Relaxed structures from a DFT study of Ti(CH3)(NH)Cl3 adsorbed on N/Ti-terminated TiN(100)

They can include metastable forms and reference structures, such as a clean host or a free molecule. Learned potentials proposed many of the starting structures, and made any amorphous part.

A slab (CCl3H4N49Ti49), relaxed in rev-vdW-DF2 with the first 48 atoms held:
106
Lattice="10.7848 0 0 -4.148 9.9552 0 0 0 25" pbc="T T F"
N 0.01 0 6
Ti 2.084 0.415 6
N 4.158 0.83 6
Ti 6.232 1.244 6
N 8.306 1.659 6
Ti -0.405 2.074 6
N 1.669 2.489 6
Ti 3.743 2.904 6
N 5.817 3.318 6
Ti 7.891 3.733 6
N -0.82 4.148 6
Ti 1.254 4.563 6
N 3.328 4.978 6
Ti 5.402 5.392 6
N 7.476 5.807 6
Ti -1.234 6.222 6
N 0.84 6.637 6
Ti 2.914 7.052 6
N 4.988 7.466 6
Ti 7.062 7.881 6
N -1.649 8.296 6
Ti 0.425 8.711 6
N 2.499 9.126 6
Ti 4.573 9.54 6
Ti 0.01 0 8.115
N 2.084 0.415 8.115
Ti 4.158 0.83 8.115
N 6.232 1.244 8.115
Ti 8.306 1.659 8.115
N -0.405 2.074 8.115
Ti 1.669 2.489 8.115
N 3.743 2.904 8.115
Ti 5.817 3.318 8.115
N 7.891 3.733 8.115
Ti -0.82 4.148 8.115
N 1.254 4.563 8.115
Ti 3.328 4.978 8.115
N 5.402 5.392 8.115
Ti 7.476 5.807 8.115
N -1.234 6.222 8.115
Ti 0.84 6.637 8.115
N 2.914 7.052 8.115
Ti 4.988 7.466 8.115
N 7.062 7.881 8.115
Ti -1.649 8.296 8.115
N 0.425 8.711 8.115
Ti 2.499 9.126 8.115
N 4.573 9.54 8.115
Ti 2.118 0.39 10.221
Ti 6.216 1.21 10.217
N 8.303 1.658 10.243
Ti -0.396 2.068 10.213
N 1.671 2.486 10.241
Ti 3.745 2.876 10.219
N 5.818 3.314 10.244
Ti 7.892 3.735 10.22
N -0.82 4.151 10.243
Ti 1.251 4.586 10.22
N 3.327 4.981 10.242
Ti 5.396 5.401 10.213
N 7.48 5.809 10.243
Ti -1.218 6.251 10.223
Ti 2.88 7.082 10.215
N 4.985 7.468 10.242
Ti 7.088 7.888 10.22
Ti 4.536 9.53 10.225
N -4.139 9.954 10.244
N 4.161 0.821 10.258
N 0.837 6.644 10.258
N -1.637 8.297 10.27
N 2.491 9.125 10.264
Ti 0.434 8.713 10.354
Ti 0.008 0.005 12.23
Ti 8.31 1.67 12.232
Ti 1.661 2.492 12.227
Ti 5.824 3.333 12.23
Ti -0.825 4.138 12.232
Ti 3.335 4.97 12.226
Ti 7.475 5.801 12.234
Ti 4.994 7.458 12.228
N 2.066 0.427 12.323
N 6.248 1.277 12.313
N 3.739 2.932 12.328
N 1.259 4.534 12.328
N -1.248 6.199 12.326
N 2.936 7.03 12.309
N 7.038 7.875 12.332
Ti 4.147 0.871 12.369
N -0.404 2.073 12.373
N 7.891 3.732 12.378
N 5.401 5.394 12.374
Ti 0.843 6.593 12.369
Ti -1.692 8.287 12.398
N 4.595 9.546 12.368
N 0.43 8.711 12.511
Ti 2.542 9.134 12.502
N 2.458 9.115 14.467
Cl 4.102 1.127 14.827
Cl 0.901 6.341 14.828
Cl -1.893 8.247 14.832
Ti 0.662 8.758 14.767
H 3.22 9.259 15.135
C 0.824 8.796 16.885
H 1.508 8.006 17.231
H 1.2 9.774 17.221
H -0.171 8.625 17.327

A slab (CCl3H4N49Ti49), relaxed in rev-vdW-DF2 with the first 48 atoms held:
106
Lattice="10.7848 0 0 -4.148 9.9552 0 0 0 25" pbc="T T F"
N 0.01 0 6
Ti 2.084 0.415 6
N 4.158 0.83 6
Ti 6.232 1.244 6
N 8.306 1.659 6
Ti -0.405 2.074 6
N 1.669 2.489 6
Ti 3.743 2.904 6
N 5.817 3.318 6
Ti 7.891 3.733 6
N -0.82 4.148 6
Ti 1.254 4.563 6
N 3.328 4.978 6
Ti 5.402 5.392 6
N 7.476 5.807 6
Ti -1.234 6.222 6
N 0.84 6.637 6
Ti 2.914 7.052 6
N 4.988 7.466 6
Ti 7.062 7.881 6
N -1.649 8.296 6
Ti 0.425 8.711 6
N 2.499 9.126 6
Ti 4.573 9.54 6
Ti 0.01 0 8.115
N 2.084 0.415 8.115
Ti 4.158 0.83 8.115
N 6.232 1.244 8.115
Ti 8.306 1.659 8.115
N -0.405 2.074 8.115
Ti 1.669 2.489 8.115
N 3.743 2.904 8.115
Ti 5.817 3.318 8.115
N 7.891 3.733 8.115
Ti -0.82 4.148 8.115
N 1.254 4.563 8.115
Ti 3.328 4.978 8.115
N 5.402 5.392 8.115
Ti 7.476 5.807 8.115
N -1.234 6.222 8.115
Ti 0.84 6.637 8.115
N 2.914 7.052 8.115
Ti 4.988 7.466 8.115
N 7.062 7.881 8.115
Ti -1.649 8.296 8.115
N 0.425 8.711 8.115
Ti 2.499 9.126 8.115
N 4.573 9.54 8.115
Ti 2.094 0.409 10.211
N 4.16 0.831 10.244
Ti 6.235 1.216 10.219
N 8.307 1.654 10.243
Ti -0.406 2.073 10.219
N 1.669 2.492 10.243
Ti 3.739 2.941 10.225
N 5.816 3.321 10.242
Ti 7.882 3.736 10.212
N -0.815 4.149 10.242
Ti 1.281 4.59 10.217
Ti 5.36 5.418 10.215
N 7.473 5.808 10.239
Ti -1.208 6.231 10.215
Ti 7.03 7.874 10.223
N -1.647 8.296 10.242
Ti 0.462 8.69 10.221
Ti 4.553 9.507 10.223
N -4.141 9.954 10.241
N 3.326 4.984 10.262
N 0.85 6.638 10.259
N 4.978 7.466 10.26
N 2.503 9.114 10.27
Ti 2.918 7.043 10.367
Ti 0.018 0.007 12.227
Ti 4.151 0.831 12.23
Ti 8.314 1.667 12.233
Ti 1.661 2.481 12.232
Ti 5.83 3.313 12.226
Ti -0.829 4.136 12.229
Ti 7.488 5.804 12.219
Ti -1.656 8.304 12.226
N 6.228 1.271 12.331
N 1.234 4.535 12.316
N 5.436 5.38 12.306
N -1.262 6.215 12.322
N 7.084 7.887 12.343
N 0.407 8.727 12.322
N 4.591 9.561 12.325
N 2.084 0.414 12.371
N -0.403 2.073 12.377
N 3.747 2.879 12.366
N 7.891 3.734 12.373
Ti 0.786 6.629 12.373
Ti 5.01 7.474 12.415
Ti 2.493 9.181 12.401
Ti 3.343 4.928 12.499
N 2.915 7.046 12.534
N 3.384 5.05 14.453
H 6.106 6.839 14.724
Ti 3.038 6.857 14.695
C 5.248 7.53 14.694
H 5.616 8.568 14.729
Cl 0.569 6.603 14.781
Cl 2.532 9.395 14.827
H 3.459 4.337 15.184
H 4.803 7.403 15.708
Cl 2.95 6.702 16.998
